Relaxed structures from a DFT study of the aqueous oxidation of the Ga-As bond of Ga(OH)2(H2O)-AsH2 (a cluster model of GaAs) by Br2; 3 further explicit waters, multistep oxidation

They can include metastable forms and fragments. Learned potentials proposed many of the starting structures.

The reactants' complex (1 As, 2 Br, 1 Ga, 12 H and 6 O atoms, singlet), relaxed in B3LYP-D4 in a continuum of water:
22
pbc="F F F"
O -1.768 0.062 0.635
Ga -0.192 -0.609 1.375
O 0.59 0.916 2.119
O 0.869 -0.815 -0.355
As -0.173 -2.717 2.575
Br -1.57 -3.827 -3.563
Br -0.423 -2.42 -2.045
O 0.978 1.353 -1.635
O -1.737 1.466 -1.65
O 1.52 2.869 0.551
H -2.443 -0.628 0.563
H 1.26 0.683 2.779
H 1.757 -1.19 -0.223
H 0.977 0.076 -0.901
H 1.349 -2.816 2.494
H -0.368 -3.519 1.291
H 0.001 1.467 -1.769
H 1.205 2.003 -0.92
H -1.788 0.92 -0.815
H -2.139 0.915 -2.339
H 1.162 2.175 1.173
H 0.937 3.635 0.659

The products' complex (1 As, 2 Br, 1 Ga, 12 H and 6 O atoms, singlet), relaxed in B3LYP-D4 in a continuum of water:
22
pbc="F F F"
O -1.868 2.579 -0.352
Ga 1.913 -0.636 0.225
O -0.777 1.485 1.701
O 1.544 1.081 0.864
As 0.031 -2.764 -1.454
Br 2.546 -2.075 2.01
Br 3.629 -0.504 -1.413
O -0.759 0.795 -2.031
O 0.31 -1.2 -0.517
O -1.596 -0.926 1.355
H -1.168 0.539 1.669
H 0.223 1.354 1.398
H 2.258 1.456 1.403
H -1.23 1.992 0.931
H 1.267 -2.669 -2.353
H 0.753 -3.701 -0.479
H -1.488 1.964 -1.04
H -1.387 0.355 -2.624
H -0.906 -1.118 0.66
H -1.517 3.458 -0.564
H -0.376 0.067 -1.475
H -1.402 -1.531 2.087

An intermediate (1 As, 2 Br, 1 Ga, 12 H and 6 O atoms, singlet), relaxed in B3LYP-D4 in a continuum of water:
22
pbc="F F F"
O 0.068 2.007 0.003
Ga 0.172 0.53 -1.074
O -0.575 0.855 -2.698
O -0.655 -1.024 -0.285
As 2.539 -0.324 -1.21
Br 2.865 0.644 1.442
Br 2.47 -1.297 -3.517
O 0.762 -1.97 1.704
O -2.45 2.176 1.018
O -3.013 -0.428 0.563
H 0.749 1.959 0.698
H -0.63 0.058 -3.247
H -1.6 -0.84 0.066
H -0.126 -1.437 0.472
H 3.747 0.512 -1.482
H 3.018 -1.597 -0.592
H 1.241 -2.784 1.48
H 1.458 -1.287 1.805
H -1.508 2.169 0.705
H -2.407 2.43 1.952
H -2.887 0.53 0.807
H -3.238 -0.881 1.39

An intermediate (1 As, 2 Br, 1 Ga, 12 H and 6 O atoms, singlet), relaxed in B3LYP-D4 in a continuum of water:
22
pbc="F F F"
O -0.803 2.17 -0.532
Ga 0.433 0.705 -0.745
O 1.816 1.333 -1.729
O -0.636 -0.722 -1.117
As 1.171 0.312 1.675
Br 2.925 1.772 2.304
Br 3.869 -1.26 -1.701
O 1.014 -2.888 -1.548
O -2.488 1.641 1.264
O -2.144 -1.012 1.108
H -0.393 3.038 -0.374
H 2.509 0.637 -1.795
H -1.621 -1.007 0.261
H -0.087 -1.525 -1.3
H 0.209 0.576 2.798
H 1.778 -1.006 2.061
H 1.897 -2.452 -1.63
H 0.871 -3.316 -2.407
H -1.528 2.013 0.207
H -3.394 1.887 1.018
H -2.935 -1.539 0.923
H -2.465 0.642 1.258

A reactant or product on its own (1 As, 1 Br and 2 H atoms, singlet), relaxed in B3LYP-D4 in a continuum of water:
4
pbc="F F F"
As -0.456 0.408 -0.472
Br 1.883 -0.283 -0.411
H -0.971 -0.981 -0.104
H -0.456 0.856 0.987
